Relaxed point defects in ZrO2 (Pca21)

Each is one defect in a periodic cell, named by the atoms that it adds and removes. Nearby atoms may have rearranged, and its site needn't be the most stable one. Unless it was free, the lattice is the bulk crystal's, which may come from another functional.

Y in place of one Zr atom (O64YZr31, charge +1), loosely relaxed in HSE06:
96
Lattice="10.5737 0 0 5.2868 -10.1458 0 5.2868 0 -10.1966" pbc="T T T"
Zr 16.004 -8.951 -10.192
Zr 13.439 -6.116 -10.161
Zr 10.722 -3.895 -10.19
Zr 16.01 -3.827 -10.176
Zr 13.33 -1.198 -10.168
Zr 18.524 -6.187 -10.116
Y 10.649 -9.136 -10.024
O 14.654 -9.967 -8.922
O 11.984 -5.261 -8.917
O 17.267 -5.229 -8.881
O 9.325 -4.904 -8.915
O 14.644 -4.903 -8.911
O 11.957 -0.175 -8.92
O 19.813 -10.117 -8.78
O 6.754 -0.25 -8.846
O 8.763 -7.388 -8.584
O 16.627 -7.89 -8.445
O 13.947 -7.29 -8.429
O 11.278 -2.881 -8.403
O 13.924 -2.295 -8.382
O 8.658 -2.21 -8.391
O 5.993 -2.89 -8.344
O 11.34 -7.963 -8.189
Zr 18.335 -8.993 -7.656
Zr 13.054 -8.954 -7.604
Zr 10.405 -6.274 -7.634
Zr 15.677 -6.273 -7.617
Zr 7.776 -3.857 -7.614
Zr 13.022 -3.897 -7.611
Zr 5.105 -1.24 -7.573
Zr 10.393 -1.2 -7.648
O 14.432 -9.986 -6.36
O 6.482 -5.25 -6.364
O 9.119 -4.919 -6.36
O 14.406 -4.914 -6.361
O 11.782 -0.187 -6.386
O 9.125 -9.971 -6.311
O 11.761 -5.275 -6.338
O 6.484 -0.189 -6.328
O 7.201 -7.93 -5.917
O 9.829 -7.289 -5.85
O 15.125 -7.284 -5.854
O 7.201 -2.858 -5.831
O 12.474 -2.882 -5.829
O 4.535 -2.216 -5.813
O 9.84 -2.225 -5.839
O 12.532 -7.979 -5.737
Zr 10.732 -8.96 -5.09
Zr 16.02 -8.968 -5.123
Zr 8.09 -6.29 -5.102
Zr 13.368 -6.268 -5.059
Zr 5.451 -3.881 -5.117
Zr 10.724 -3.889 -5.071
Zr 8.091 -1.172 -5.081
Zr 13.362 -1.206 -5.089
O 11.991 -0.179 -3.854
O 9.342 -9.969 -3.796
O 14.657 -9.949 -3.817
O 12.013 -5.252 -3.784
O 6.72 -5.225 -3.847
O 9.355 -4.902 -3.808
O 14.644 -4.845 -3.828
O 6.708 -0.179 -3.8
O 6.075 -7.914 -3.409
O 11.292 -7.926 -3.278
O 8.65 -7.291 -3.301
O 6.007 -2.851 -3.309
O 11.295 -2.875 -3.255
O 3.338 -2.198 -3.265
O 8.664 -2.18 -3.287
O 14.014 -7.268 -3.242
Zr 5.225 -6.188 -2.687
Zr 7.761 -9.021 -2.629
Zr 13.049 -8.951 -2.562
Zr 7.766 -3.845 -2.556
Zr 10.391 -6.258 -2.547
Zr 13.05 -3.894 -2.516
Zr 5.118 -1.19 -2.541
Zr 10.405 -1.167 -2.532
O 14.351 -9.997 -1.273
O 9.112 -9.92 -1.251
O 3.861 -5.113 -1.264
O 6.53 -5.123 -1.324
O 9.157 -4.822 -1.253
O 1.29 -0.213 -1.314
O 6.443 -0.141 -1.26
O 11.731 -5.243 -1.235
O 5.502 -7.273 -0.868
O 12.567 -7.904 -0.762
O 6.917 -7.688 -0.844
O 9.74 -7.287 -0.763
O 4.541 -2.241 -0.77
O 1.95 -2.922 -0.691
O 7.195 -2.834 -0.748
O 9.881 -2.143 -0.7
Zr 2.805 -1.177 -0.002

Y in place of one Zr atom (O64YZr31, charge -1), loosely relaxed in HSE06:
96
Lattice="10.5737 0 0 5.2868 -10.1458 0 5.2868 0 -10.1966" pbc="T T T"
Zr 16.021 -8.956 -10.193
Y 10.706 -8.94 -10.168
Zr 16.028 -3.887 -10.185
Zr 13.372 -1.194 -10.183
O 14.647 -9.97 -8.916
O 19.861 -10.041 -8.857
O 12.005 -5.254 -8.924
O 17.294 -5.256 -8.911
O 9.358 -4.896 -8.921
O 14.657 -4.904 -8.916
O 6.745 -0.221 -8.864
O 11.979 -0.193 -8.921
O 16.591 -7.952 -8.378
O 8.676 -7.304 -8.414
O 13.954 -7.286 -8.393
O 5.999 -2.885 -8.37
O 11.29 -2.879 -8.381
O 13.937 -2.251 -8.384
O 8.656 -2.216 -8.381
O 11.339 -7.918 -8.237
Zr 18.342 -8.981 -7.657
Zr 15.7 -6.266 -7.651
Zr 10.4 -1.191 -7.653
Zr 13.048 -8.962 -7.628
Zr 10.404 -6.257 -7.634
Zr 7.762 -3.888 -7.647
Zr 13.049 -3.903 -7.644
Zr 5.117 -1.191 -7.635
O 14.431 -9.98 -6.363
O 6.493 -5.254 -6.366
O 11.783 -5.257 -6.36
O 9.133 -4.896 -6.365
O 14.428 -4.901 -6.372
O 11.785 -0.184 -6.38
O 9.139 -9.965 -6.342
O 6.49 -0.185 -6.341
O 12.529 -7.972 -5.77
O 7.22 -7.946 -5.843
O 9.861 -7.266 -5.817
O 15.148 -7.276 -5.842
O 7.213 -2.87 -5.836
O 12.502 -2.877 -5.827
O 4.566 -2.208 -5.827
O 9.858 -2.207 -5.837
Zr 10.74 -8.957 -5.087
Zr 16.032 -8.962 -5.103
Zr 8.097 -6.266 -5.089
Zr 13.388 -6.264 -5.088
Zr 5.457 -3.89 -5.095
Zr 10.739 -3.885 -5.09
Zr 8.098 -1.189 -5.087
Zr 13.383 -1.187 -5.09
O 9.372 -9.974 -3.81
O 14.661 -9.965 -3.824
O 6.735 -5.235 -3.826
O 12.01 -5.248 -3.816
O 9.372 -4.895 -3.819
O 14.651 -4.89 -3.827
O 6.727 -0.18 -3.805
O 12.007 -0.165 -3.846
O 6.004 -7.935 -3.301
O 11.285 -7.948 -3.27
O 8.661 -7.274 -3.298
O 13.929 -7.272 -3.294
O 6 -2.864 -3.289
O 11.287 -2.866 -3.286
O 3.356 -2.192 -3.276
O 8.65 -2.211 -3.299
Zr 7.763 -8.96 -2.542
Zr 13.053 -8.962 -2.541
Zr 5.115 -6.251 -2.543
Zr 10.41 -6.259 -2.544
Zr 7.764 -3.883 -2.547
Zr 13.045 -3.873 -2.544
Zr 5.125 -1.179 -2.535
Zr 10.413 -1.177 -2.533
O 14.37 -10.035 -1.306
O 9.155 -9.944 -1.264
O 6.492 -5.223 -1.279
O 11.787 -5.249 -1.273
O 9.139 -4.889 -1.274
O 3.848 -4.82 -1.278
O 1.279 -0.246 -1.318
O 6.477 -0.17 -1.264
O 7.271 -7.891 -0.801
O 4.521 -7.149 -0.798
O 12.508 -7.952 -0.729
O 9.892 -7.25 -0.728
O 1.928 -2.885 -0.714
O 7.202 -2.866 -0.744
O 4.571 -2.179 -0.724
O 9.859 -2.212 -0.729
Zr 8.102 -6.26 -0.005
Zr 13.393 -6.243 -0.018
Zr 5.441 -3.882 -0.003
Zr 2.794 -1.168 -0.003

Y in place of one Zr atom (O64YZr31, atomic moments summing to 0.9 μB), loosely relaxed in HSE06:
96
Lattice="10.5737 0 0 5.2868 -10.1458 0 5.2868 0 -10.1966" pbc="T T T"
Zr 16.026 -3.892 -10.186
Zr 13.374 -1.195 -10.185
O 14.658 -9.97 -8.9
O 19.88 -10.024 -8.857
O 11.978 -5.255 -8.927
O 17.296 -5.262 -8.904
O 9.329 -4.857 -8.923
O 14.643 -4.936 -8.917
O 6.735 -0.194 -8.862
O 11.99 -0.182 -8.919
O 16.565 -7.93 -8.378
O 8.764 -7.327 -8.426
O 13.812 -7.329 -8.406
O 5.987 -2.887 -8.371
O 11.286 -2.888 -8.383
O 8.642 -2.191 -8.364
O 13.933 -2.249 -8.387
O 11.461 -7.821 -8.292
Zr 18.342 -8.983 -7.651
Zr 7.741 -3.862 -7.651
Zr 13.105 -9.077 -7.576
Zr 15.71 -6.237 -7.629
Zr 10.355 -6.132 -7.613
Zr 13.05 -3.9 -7.642
Zr 5.104 -1.195 -7.634
Zr 10.419 -1.208 -7.646
O 6.479 -5.25 -6.369
O 11.778 -5.246 -6.353
O 9.122 -4.887 -6.365
O 14.42 -4.909 -6.373
O 11.793 -0.178 -6.381
O 9.136 -9.963 -6.344
O 14.452 -10.012 -6.338
O 6.485 -0.184 -6.346
O 7.22 -7.935 -5.857
O 9.872 -7.269 -5.857
O 15.135 -7.294 -5.868
O 12.528 -7.992 -5.77
O 7.208 -2.873 -5.829
O 12.505 -2.873 -5.832
O 4.564 -2.208 -5.831
O 9.864 -2.217 -5.829
Zr 16.039 -8.963 -5.095
Zr 10.738 -8.949 -5.076
Zr 8.099 -6.273 -5.08
Zr 13.382 -6.278 -5.087
Zr 5.445 -3.886 -5.085
Zr 10.749 -3.874 -5.068
Zr 8.102 -1.212 -5.061
Zr 13.386 -1.188 -5.087
O 9.374 -9.976 -3.808
O 14.665 -9.968 -3.817
O 12.015 -5.253 -3.81
O 6.737 -5.237 -3.832
O 9.375 -4.9 -3.82
O 14.652 -4.898 -3.828
O 6.729 -0.184 -3.805
O 12.01 -0.168 -3.845
O 6.015 -7.933 -3.317
O 11.288 -7.948 -3.265
O 8.676 -7.284 -3.313
O 13.936 -7.279 -3.301
O 6.004 -2.865 -3.287
O 11.296 -2.868 -3.277
O 3.363 -2.196 -3.276
O 8.661 -2.216 -3.293
Zr 5.118 -6.256 -2.552
Zr 7.764 -3.885 -2.554
Zr 7.77 -8.969 -2.55
Zr 13.056 -8.966 -2.546
Zr 10.419 -6.255 -2.541
Zr 13.054 -3.875 -2.542
Zr 5.129 -1.175 -2.535
Zr 10.421 -1.178 -2.532
O 14.375 -10.035 -1.306
O 9.159 -9.937 -1.257
O 11.793 -5.251 -1.267
O 6.499 -5.221 -1.286
O 9.144 -4.883 -1.282
O 3.857 -4.821 -1.278
O 1.288 -0.249 -1.318
O 6.486 -0.17 -1.264
O 7.247 -7.878 -0.831
O 4.519 -7.154 -0.806
O 12.506 -7.948 -0.725
O 9.872 -7.246 -0.713
O 1.93 -2.889 -0.703
O 7.201 -2.865 -0.746
O 4.568 -2.169 -0.719
O 9.862 -2.211 -0.725
Y 5.413 -8.96 -0.029
Zr 10.738 -8.955 -0.004
Zr 8.077 -6.241 -0.047
Zr 13.394 -6.239 -0.028
Zr 5.444 -3.87 -0.018
Zr 2.798 -1.171 -0.003
